Relaxed structures: amorphous Al50Hf33Y17 oxide

A learned potential made each cell by melting and quenching, and DFT then relaxed it at 0 K.

A cell of the glass, with its volume free (Al18Hf12O60Y6), relaxed in r2SCAN+rVV10:
96
Lattice="10.4162 0 0 0 10.4162 0 0 0 10.4162" pbc="T T T"
Hf 7.688 2.985 0.041
O 0.63 4.356 0.107
O 4.36 7.063 0.142
O 3.243 4.443 0.444
O 1.817 1.533 0.5
O 0.812 9.349 0.526
Y 3.097 8.736 0.593
Al 7.715 9.991 0.681
O 9.515 2.053 0.752
Y 6.432 6.543 0.815
O 6.3 9.043 1.095
O 7.933 4.649 1.229
Hf 9.988 7.745 1.25
O 1.752 7.208 1.575
O 4.195 1.836 1.683
Hf 1.725 5.097 1.809
Y 0.422 0.71 2.026
O 6.923 2.343 2.03
O 8.146 7.593 1.982
O 5.329 4.689 2.247
O 8.459 0.066 2.289
O 10.238 5.91 2.27
Al 5.333 2.974 2.413
O 2.863 9.368 2.631
Al 6.723 8.585 2.82
O 1.209 3.573 2.854
O 5.657 7.187 2.933
Hf 8.838 4.724 2.999
O 0.135 8.972 3.013
Al 7.892 1.482 3.229
O 9.2 2.722 3.458
Y 3.992 0.489 3.681
Al 5.514 5.643 3.697
O 2.411 5.966 3.705
Hf 1.852 7.935 3.704
O 5.823 9.815 3.719
O 1.475 1.234 4.066
O 4.998 2.517 4.07
O 7.337 5.494 4.175
O 7.914 8.316 4.497
Al 9.586 8.868 4.525
Hf 0.527 3.054 4.677
O 7.418 1.246 4.933
O 10.043 4.897 4.884
O 0.174 7.527 4.98
O 4.617 5.274 5.11
Al 2.929 5.312 5.304
O 2.448 9.238 5.302
Al 7.515 6.774 5.4
Al 1.365 0.189 5.478
O 10.071 10.265 5.483
O 2.205 3.705 5.739
Hf 5.86 2.335 5.839
Y 6.506 9.621 5.848
O 4.669 0.531 5.901
Al 0.108 6.145 6.098
O 9.724 2.701 6.284
O 6.192 7.401 6.299
O 1.908 6.341 6.356
O 6.808 3.966 6.588
O 8.698 6.37 6.67
O 2.216 1.063 6.763
Al 2.789 2.726 7.107
Y 8.963 0.888 7.221
O 8.238 9.243 7.241
O 4.512 3.048 7.255
Hf 8.689 4.174 7.333
O 3.762 7.892 7.345
O 6.748 1.262 7.424
Hf 3.63 9.957 7.429
O 0.06 5.096 7.714
Al 2.073 7.499 7.748
Al 5.408 7.359 7.892
O 0.322 8.094 7.965
O 5.542 9.392 8.045
Al 5.77 4.102 8.206
O 4.806 5.591 8.387
Hf 8.605 7.761 8.454
O 0.163 0.634 8.661
O 2.223 2.999 8.731
Al 5.964 0.553 8.828
O 9.026 2.741 8.759
O 2.324 9.19 8.83
O 7.419 4.521 8.95
O 4.2 0.809 9.075
O 2.104 6.357 9.136
O 6.802 7.246 9.056
Al 0.578 9.466 9.191
Al 0.524 5.588 9.313
Hf 0.445 2.412 9.698
Al 3.646 5.73 9.716
O 5.572 3.091 9.783
O 9.724 6.664 9.946
O 7.165 0.879 10.053
O 8.903 9.065 10.086
Hf 3.61 2.423 10.281

A cell of the glass, with its volume free (Al19Hf12O63Y7), relaxed in r2SCAN+rVV10:
101
Lattice="10.5905 0 0 0 10.5905 0 0 0 10.5905" pbc="T T T"
Al 0.902 9.533 0.063
O 1.772 0.533 0.352
Al 8.827 3.34 0.492
O 2.059 5.016 0.841
O 8.546 6.804 0.819
O 7.139 10.496 0.902
O 9.647 1.891 1.148
O 1.935 8.29 1.107
Hf 5.537 3.313 1.209
O 4.174 9.902 1.223
Y 0.498 6.509 1.269
O 10.12 9.683 1.324
Al 8.825 0.32 1.42
O 3.915 2.054 1.458
O 4.382 7.26 1.616
O 6.5 5.19 1.843
O 8.942 4.239 2.032
Al 8.181 5.87 2.321
Al 2.578 4.474 2.444
O 6.728 2.311 2.549
Hf 3.134 8.841 2.706
Al 2.898 1.567 2.816
O 4.295 4.35 2.789
O 1.813 2.948 2.925
O 2.03 0.061 2.999
Y 6.121 0.126 3.014
O 9.803 6.347 3.094
O 8.537 0.479 3.163
Hf 5.206 6.142 3.235
O 1.51 5.546 3.382
O 7.147 6.878 3.442
Y 10.484 3.895 3.507
Y 0.021 10.063 3.756
O 4.321 1.477 3.925
Al 8.01 2.195 3.888
O 3.833 7.335 4.027
O 1.487 8.312 4.005
O 4.046 9.691 4.398
O 7.577 3.86 4.64
O 9.689 2.239 4.689
Al 7.915 7.764 4.73
O 7.031 9.272 4.716
Hf 0.377 6.699 4.812
O 9.596 8.246 4.856
O 6.889 1.357 4.969
Y 5.367 3.118 5.135
O 5.017 5.33 5.236
O 10.027 5.02 5.389
Al 3.856 0.629 5.482
Hf 2.905 8.28 5.584
O 0.786 0.328 5.696
Al 8.34 4.781 5.921
O 3.323 2.25 6.103
O 7.767 6.528 6.056
Al 10.311 1.643 6.207
O 2.255 6.399 6.194
Hf 7.194 10.493 6.303
O 5.285 0.293 6.554
O 3.161 9.984 6.66
O 1.069 8.507 6.828
O 9.056 0.589 6.953
Hf 4.217 5.709 7.01
O 5.764 3.26 7.245
O 4.153 7.805 7.161
O 6.571 8.755 7.397
O 0.774 2.224 7.528
Al 4.798 9.465 7.541
O 8.382 4.112 7.571
Al 7.088 7.082 7.584
Hf 1.415 10.426 7.608
Al 2.616 2.671 7.691
O 3.085 4.39 7.974
O 0.193 5.821 7.969
O 5.834 6.011 8.14
Hf 1.467 7.199 8.301
O 2.827 1.029 8.424
O 7.034 0.518 8.49
Al 9.408 5.062 8.643
Hf 6.862 2.609 8.712
Al 8.882 0.324 8.758
O 8.299 6.596 8.844
O 2.211 9.058 9.237
O 0.029 10.538 9.162
O 4.756 9.951 9.283
O 8.832 1.993 9.387
O 3.067 6.527 9.42
O 8.347 9.329 9.496
O 2.555 2.939 9.796
Al 3.054 4.678 9.9
O 0.125 7.771 9.929
Al 6.596 9.796 9.886
Y 0.539 2.112 9.97
Al 8.958 7.796 10.026
O 5.444 2.042 10.067
O 10.001 4.295 10.117
O 5.968 8.096 10.191
Hf 3.643 0.994 10.296
Y 6.417 5.987 10.349
O 7.249 3.803 10.398
Hf 3.901 8.261 10.445
O 4.687 4.668 10.526

A cell of the glass, with its volume free (Al18Hf12O60Y6), relaxed in r2SCAN+rVV10:
96
Lattice="10.383 0 0 0 10.383 0 0 0 10.383" pbc="T T T"
O 4.07 1.897 0.009
O 1.676 9.026 0.006
Hf 7.717 3.112 0.065
Al 2.97 7.872 0.266
O 10.306 7.16 0.352
O 9.131 4.474 0.6
O 4.136 9.219 0.591
Hf 8.259 7.974 0.682
O 3.777 4.567 0.789
O 6.33 1.77 1.077
Al 4.871 3.05 1.086
O 6.303 4.201 1.079
O 1.785 0.988 1.186
O 7.265 9.671 1.263
O 6.639 6.994 1.354
O 8.839 1.862 1.457
O 2.437 6.879 1.632
Y 10.345 0.05 1.927
O 1.855 3.487 2.06
Al 0.619 7.206 2.124
Al 6.266 5.512 2.226
Y 10.171 3.647 2.278
Y 5.441 8.673 2.342
Al 7.406 1.04 2.38
O 9.157 7.592 2.523
Al 2.45 1.886 2.582
Hf 2.875 5.113 2.631
O 4.185 2.778 2.74
O 1.108 8.805 2.915
O 0.716 5.654 3.042
O 4.81 5.871 3.171
O 6.048 0.152 3.383
O 0.809 1.571 3.416
O 3.367 0.599 3.501
O 7.554 5.25 3.511
O 6.841 2.43 3.609
O 8.637 0.348 3.721
Al 5.02 1.589 3.789
Al 8.245 6.914 3.898
O 3.988 8.261 4.033
O 6.741 7.811 4.071
O 9.451 3.422 4.418
Hf 2.402 9.37 4.384
Al 7.662 3.703 4.474
O 2.53 4.515 4.599
Hf 9.973 1.434 5.006
Hf 5.173 6.992 5.151
Hf 7.046 0.097 5.273
O 9.344 6.679 5.251
Y 0.559 5.142 5.442
O 5.361 1.468 5.543
O 0.572 9.925 5.457
O 1.56 7.536 5.658
O 4.972 5.033 5.798
O 3.006 0.113 6.083
Al 3.387 4.381 6.12
O 8.284 9.046 6.122
O 7.35 3.745 6.198
O 8.314 1.418 6.262
Hf 10.142 8.259 6.29
O 5.726 9.282 6.28
O 0.786 1.769 6.538
O 6.713 6.692 6.633
Al 4.078 1.406 6.733
O 3.981 7.484 6.699
O 3.316 2.911 6.998
O 2.314 5.367 7.15
Al 1.501 0.134 7.165
O 9.978 3.958 7.222
Hf 6.321 4.932 7.418
Al 2.346 7.188 7.421
Al 4.255 9.128 7.448
Al 8.28 2.831 7.533
Hf 7.072 8.355 7.757
O 2.455 9.02 7.945
O 0.448 7.202 8.014
O 10.35 9.663 7.957
Al 0.679 2.689 8.111
O 4.346 0.451 8.202
O 4.87 4.537 8.606
O 7.653 10.092 8.59
O 1.623 1.19 8.67
O 7.879 4.424 8.675
O 9.453 2.027 8.82
O 6.923 2.211 8.789
O 5.421 8.572 8.758
Al 9.234 0.283 8.91
Y 9.811 5.405 9.118
O 8.233 7.331 9.111
O 1.239 3.921 9.296
Hf 3.074 4.743 9.293
O 2.877 6.739 9.284
Al 0.348 8.436 9.419
Y 5.94 0.389 9.745
Hf 2.824 0.393 9.997
O 9.571 9.623 10.336

A cell of the glass, with its volume free (Al18Hf12O60Y6), relaxed in r2SCAN+rVV10:
96
Lattice="10.4976 0 0 0 10.4976 0 0 0 10.4976" pbc="T T T"
O 8.897 7.59 0.056
O 5.606 0.814 0.295
Al 4.267 1.882 0.408
O 0.262 5.313 0.47
Al 1.826 4.475 0.726
O 7.313 5.104 0.691
O 4.506 3.662 0.756
O 5.521 8.027 0.803
Al 10.415 7.025 0.946
Hf 1.134 0.78 1.336
Hf 9.046 4.165 1.521
Hf 7.353 7.116 1.457
O 1.447 2.698 1.64
Y 7.112 0.492 1.815
O 9.848 0.357 2.057
O 9.055 6.24 2.159
O 7.991 8.903 2.237
O 4.202 1.683 2.279
O 2.507 4.823 2.346
O 7.955 2.702 2.397
O 0.869 7.364 2.431
Al 4.865 8.102 2.429
O 2.219 10.152 2.649
Hf 4.503 3.677 2.787
O 10.402 4.148 3.145
O 6.216 7.184 3.146
O 3.289 7.727 3.102
O 5.195 9.728 3.051
Al 9.136 9.768 3.238
Al 3.812 0.302 3.288
Al 1.466 3.338 3.327
Al 1.61 8.635 3.492
Al 2.91 6.075 3.552
O 4.51 5.416 3.894
O 7.762 0.146 4.042
O 3.117 3.245 4.129
Al 7.788 3.212 4.105
O 5.997 3.273 4.056
Y 10.127 6.148 4.064
O 10.276 8.83 4.123
O 1.156 2.009 4.489
O 8.156 4.903 4.497
O 1.761 5.86 4.869
Y 6.516 8.542 4.876
O 3.652 0.582 4.99
O 8.676 2.235 5.238
O 1.889 8.822 5.271
Al 2.894 2.213 5.596
Hf 5.312 4.557 5.615
Al 8.263 0.504 5.775
O 8.211 9.163 5.986
Hf 0.055 2.369 6.096
O 6.421 6.391 6.118
O 9.557 6.926 6.071
O 10.009 0.373 6.259
O 4.473 2.825 6.311
O 4.785 8.504 6.262
Hf 10.326 8.854 6.272
Al 2.149 5.287 6.52
Hf 8.256 5.382 6.515
O 1.903 3.54 6.578
O 9.923 4.276 6.559
Hf 3.183 9.77 6.563
O 6.788 3.829 6.746
O 3.902 5.591 6.743
O 2.2 1.128 6.915
O 7.354 0.989 7.255
Hf 5.709 2.082 7.711
Hf 5.188 7.002 7.656
O 1.554 9.187 7.734
O 4.596 0.283 7.904
O 1.467 6.05 7.973
O 0.053 2.24 8.169
O 9.592 8.959 8.306
O 8.354 5.308 8.558
O 6.668 8.023 8.624
Hf 2.012 1.777 8.801
Y 10.439 4.445 8.766
O 3.749 7.905 8.783
O 4.081 2.686 9.043
O 5.491 5.287 8.986
Y 8.683 1.383 9.11
O 6.886 2.82 9.229
Al 0.588 9.231 9.173
Al 2.324 6.944 9.256
Al 8.21 8.59 9.28
Al 7.067 4.564 9.502
Y 5.305 9.539 9.618
O 1.781 3.515 9.714
Al 4.127 4.404 9.679
O 0.494 0.345 9.905
O 7.705 10.109 10.062
O 1.097 7.882 10.197
O 2.971 5.627 10.264
O 9.316 3.127 10.376
O 2.838 0.885 10.493

A cell of the glass, with its volume free (Al18Hf12O60Y6), relaxed in r2SCAN+rVV10:
96
Lattice="10.5065 0 0 0 10.5065 0 0 0 10.5065" pbc="T T T"
Al 1.956 8.97 0.024
O 2.648 0.246 0.098
O 5.548 0.255 0.137
Y 2.314 5.127 0.099
Al 7.906 7.407 0.307
O 9.178 6.166 0.575
O 6.527 3.041 0.68
O 3.666 8.629 0.983
O 6.263 7.35 1.205
O 8.413 1.039 1.305
Al 9.532 4.563 1.309
Al 9.657 10.097 1.324
Y 6.017 4.903 1.393
O 0.825 9.178 1.362
O 8.438 8.73 1.462
Hf 6.435 1.376 1.575
O 0.712 4.709 1.724
Hf 3.562 0.12 1.963
O 4.416 1.898 1.971
O 3.093 5.886 2.079
O 8.163 4.388 2.368
O 5.554 9.824 2.488
Hf 3.854 7.528 2.892
Hf 7.05 8.455 2.978
O 10.119 10.293 3.101
O 2.3 1.09 3.219
Al 0.855 8.944 3.17
O 0.272 7.25 3.284
O 2.721 9.115 3.345
O 9.995 2.563 3.381
Hf 1.494 5.449 3.415
O 6.596 1.863 3.614
O 5.403 4.508 3.56
Al 1.096 2.2 3.774
O 7.869 6.78 3.751
Hf 8.197 3.104 3.889
Y 4.181 2.73 3.956
O 2.112 3.632 3.994
O 5.462 7.518 3.983
O 7.905 9.689 4.345
Al 9.479 6.735 4.361
O 2.791 6.652 4.504
O 4.551 0.55 4.737
O 10.442 5.268 4.829
O 0.776 9.22 5.036
Hf 9.719 0.007 5.074
Y 6.217 5.754 5.224
Hf 6.455 0.422 5.261
O 0.877 1.406 5.409
O 7.812 4.219 5.433
Y 2.689 10.181 5.45
O 8.335 1.514 5.512
O 9.192 7.179 6.046
O 3.364 2.588 6.239
Al 3.038 6.862 6.254
O 3.748 8.488 6.381
O 6.639 9.394 6.575
Al 1.677 2.336 6.686
O 4.287 5.758 6.742
O 5.951 1.499 6.928
Hf 10.354 5.537 6.851
O 0.819 3.74 7.147
O 1.496 6.754 7.162
O 6.545 7.038 7.161
O 9.505 9.925 7.16
Al 4.715 2.72 7.321
Y 7.905 2.764 7.309
Al 5.235 8.479 7.362
O 5.921 3.967 7.514
Hf 8.196 8.313 7.49
O 1.755 0.999 7.908
O 8.88 4.628 7.888
O 9.853 1.946 8.42
Al 0.104 0.144 8.476
O 9.594 7.135 8.536
O 5.053 9.843 8.5
Hf 5.497 5.658 8.556
Al 0.882 7.388 8.745
Al 5.751 0.89 8.927
O 4.297 1.988 8.868
O 4.69 7.511 8.881
O 1.086 9.156 8.897
Al 0.257 3.431 8.957
O 7.388 1.497 9.114
O 0.427 5.24 9.163
Al 2.675 1.532 9.406
Al 9.032 5.538 9.397
O 7.383 8.498 9.454
O 7.217 5.825 9.705
O 1.802 3.005 9.764
O 9.942 0.226 10.148
Al 8.852 1.684 10.116
O 1.928 7.203 10.126
O 4.495 5.018 10.157
Hf 5.378 8.764 10.276
O 9.437 3.464 10.38

A cell of the glass, with its volume free (Al18Hf12O60Y6), relaxed in r2SCAN+rVV10:
96
Lattice="10.5547 0 0 0 10.5547 0 0 0 10.5547" pbc="T T T"
O 10.545 4.515 0.264
Al 0.903 6.068 0.418
Al 8.8 4.086 0.507
O 10.272 7.327 0.57
O 3.477 4.067 0.861
Al 4.025 8.903 0.942
O 1.329 1.486 1.023
O 5.779 2.331 0.983
O 2.399 9.545 0.959
O 7.65 8.472 1.183
Al 8.599 6.993 1.32
Al 6.303 0.686 1.384
O 9.152 2.613 1.385
O 8.07 5.365 1.37
Al 3.813 5.935 1.611
O 9.822 10.164 1.574
O 1.992 5.819 1.743
O 5.016 10.113 1.791
Al 4.599 3.225 1.876
Y 1.598 3.476 2.072
O 4.185 7.642 2.217
O 5.084 4.824 2.581
O 7.386 0.579 2.741
Y 1.101 10.459 2.667
O 3.488 2.316 2.875
Hf 8.496 9.371 2.929
O 9.22 7.365 2.976
Al 9.158 2.863 3.074
O 10.044 4.418 3.379
O 0.037 1.947 3.652
O 7.521 2.948 3.657
Hf 4.813 9.103 3.652
Al 9.291 5.974 4.008
O 6.772 8.719 3.993
O 10.088 9.831 4.153
O 2.828 9.854 4.167
Hf 6.28 4.558 4.264
Al 6.817 1.42 4.353
O 2.289 4.211 4.425
O 5.361 0.376 4.503
O 7.719 5.73 4.655
Y 3.642 1.733 5.008
Hf 0.481 3.799 5.204
O 7.898 0.376 5.332
O 5.761 2.738 5.331
O 4.955 5.551 5.305
O 10.306 5.867 5.434
Hf 10.07 0.766 5.523
O 4.707 8.58 5.605
O 1.342 1.948 5.785
O 9.331 2.828 5.805
O 2.141 7.022 6.043
Hf 6.669 9.363 6.014
Hf 3.243 5.178 6.051
Hf 2.699 9.049 6.114
O 0.858 9.986 6.513
O 7.912 7.988 6.7
O 3.473 0.32 6.852
O 3.819 3.286 6.876
O 1.321 4.461 6.999
O 7.008 4.379 7.11
Al 5.651 3.163 7.195
Hf 0.561 6.39 7.182
O 9.424 0.747 7.446
Hf 8.585 2.906 7.685
Hf 7.612 6.255 7.667
O 5.926 9.903 7.801
Y 1.985 1.783 7.875
O 6.792 1.939 7.904
O 3.711 5.851 7.919
O 9.519 5.082 7.982
O 3.312 8.578 8.015
Al 10.429 9.929 8.045
O 0.133 8.11 8.117
O 5.99 7.041 8.418
Al 4.254 10.092 8.382
O 10.307 2.664 8.748
Al 4.3 7.31 8.864
Al 0.48 4.247 9.025
O 5.245 3.416 9.068
O 0.953 0.202 9.225
O 1.256 5.937 9.219
O 2.06 3.394 9.315
Hf 3.656 4.5 9.405
O 8.316 7.022 9.436
O 9.183 9.588 9.389
O 3.551 0.773 9.456
Al 9.768 7.957 9.596
Y 6.994 8.936 9.567
Al 6.473 2.274 9.74
O 7.957 3.292 9.738
O 4.76 8.846 9.928
O 7.083 0.61 10.347
O 4.006 6.336 10.401
Al 2.188 0.391 10.477
Y 9.624 1.004 10.482
